Relaxed surfaces of CRe4N (P-6m2)

Miller indices refer to the conventional cell with roughly a = 2.8 Å, c = 9.8 Å. A slab's termination, or an adsorbate's site, needn't be the most stable one. Unless it was free, the lattice is the bulk crystal's, which may come from another functional.

A (0001) slab with N beyond the crystal's formula (1 C, 2 N and 4 Re atoms), relaxed in r2SCAN:
7
Lattice="2.8485 0 0 -1.4243 2.4669 0 0 0 24.311" pbc="T T F"
N 1.424 0.822 7.468
Re 0 1.645 8.571
Re 1.424 0.822 10.749
C 0 1.645 12.155
Re 1.424 0.822 13.562
Re 0 1.645 15.74
N 1.424 0.822 16.843

A (0001) slab (4 C, 4 N and 16 Re atoms), relaxed in r2SCAN:
24
Lattice="2.8485 0 0 0 4.9338 0 0 0 34.1019" pbc="T T F"
N 1.424 0.725 7.584
Re 0 1.672 8.599
Re 1.424 4.084 8.684
Re 1.424 0.824 10.756
Re 0 3.306 10.784
C 0 1.654 12.126
C 1.424 4.126 12.166
Re 1.424 0.834 13.545
Re 0 3.298 13.564
Re 0 1.647 15.64
Re 1.424 4.125 15.641
N 1.424 0.832 17.051
N 0 3.297 17.051
Re 0 1.647 18.462
Re 1.424 4.125 18.461
Re 0 3.298 20.538
Re 1.424 0.834 20.557
C 1.424 4.126 21.936
C 0 1.654 21.976
Re 1.424 0.824 23.346
Re 0 3.306 23.318
Re 1.424 4.084 25.418
Re 0 1.672 25.503
N 1.424 0.725 26.518
